Crystal record: ZrHfRu2 (P4/mmm)

ZrHfRu2 was derived from ZrTaRu2 (P4/mmm; itself a constructed crystal) by replacing Ta by Hf.

r2SCAN: meta-GGA DFT (our DFT code), gave the structure
HSE06: hybrid DFT (our DFT code), relaxed for itself

Computing times, on virtual CPUs of a shared Intel Xeon server
Method | k-points | One run
r2SCAN (our DFT code) | 12×12×6 | 44 s on 1 CPU
TM (VASP) | 12×12×6 | not given
r2SCAN+SOC (our DFT code) | 12×12×6 | 80 s on 1 CPU
HSE06 (our DFT code) | 10×10×5 | 45 s on 4 CPUs
PBEsol+DMFT (w2dynamics) | 16×16×8 | not given
One run is the wall time to compute the 4-atom cell from scratch, at fixed geometry with those k-points, plus any analysis of its bands, orbitals and charges, which differs between methods. DMFT's k-points and times are for primitive cells, which can have fewer atoms, and one run covers its bands and all the iterations of its loop.

The plasma energy is the unscreened one, from the bands' slopes on the Fermi surface, which was sampled on a fine grid of its own, and not on the k-mesh. It is not the plasmon's energy, which is shifted by transitions between bands. Among metals that have been measured, Drude fits to optical data mostly come within 10% of such values for simple and noble metals. They are up to about 40% lower for transition metals and their compounds, and lower still for strongly correlated ones. The mean over directions is a root mean square. Spin-orbit coupling can matter with Hf: in tests on metals with 5d elements, it lowered the plasma energy by 5% typically and 17% at most. The resistivity is only the part that phonons cause in a perfect, ordered crystal, by the Boltzmann equation with harmonic phonons and no thermal expansion. In tests, half of 74 compounds measured 1.1 to 2 times r2SCAN's value, or 1.2 to 2.1 times PBEsol's, in part from their defects. A quarter measured more, carbides often several times as much, and a few about a third less than was computed. Spin-orbit coupling is left out, and can matter with Hf: in tests with Ta, W, Re, Ir and Pt, leaving it out put the resistivity 4 to 36% low. The mean over directions is the inverse of the mean conductivity, and is near a polycrystal's value. HSE06 tends to make a metal's bands too wide and its moments too large, so a GGA is often nearer to measurement.

data_ZrHfRu2
_symmetry_space_group_name_H-M 'P4/mmm'
_symmetry_Int_Tables_number 123
_cell_length_a 3.244
_cell_length_b 3.244
_cell_length_c 6.493
_cell_angle_alpha 90
_cell_angle_beta 90
_cell_angle_gamma 90
loop_
_atom_site_label
_atom_site_fract_x
_atom_site_fract_y
_atom_site_fract_z
Zr1 0 0 0
Ru1 0.5 0.5 0.2525
Hf1 0 0 0.5

Method | Formation energy (eV/atom) | Volume per atom (Å³) | Resistivity from phonons at 300 K (mean over directions), in μΩ cm | Drude plasma energy (mean over directions), in eV
r2SCAN | −0.796 | 17.09 | 6.57 | 4.26
HSE06 | −0.952 | 16.95 | n/a | n/a

It has no band gap in r2SCAN. It has none in HSE06 either. Dynamical mean-field theory (PBEsol+DMFT in w2dynamics; U = 4.7 eV and J = 0.62 eV on Ru d) describes the paramagnet at 600 K. Such results depend on U and J. The paramagnet is a Fermi liquid. It has a mass enhancement of 1.1 and no large unscreened d moment.

At 0 K, r2SCAN finds no imaginary vibration in a supercell of 128 atoms.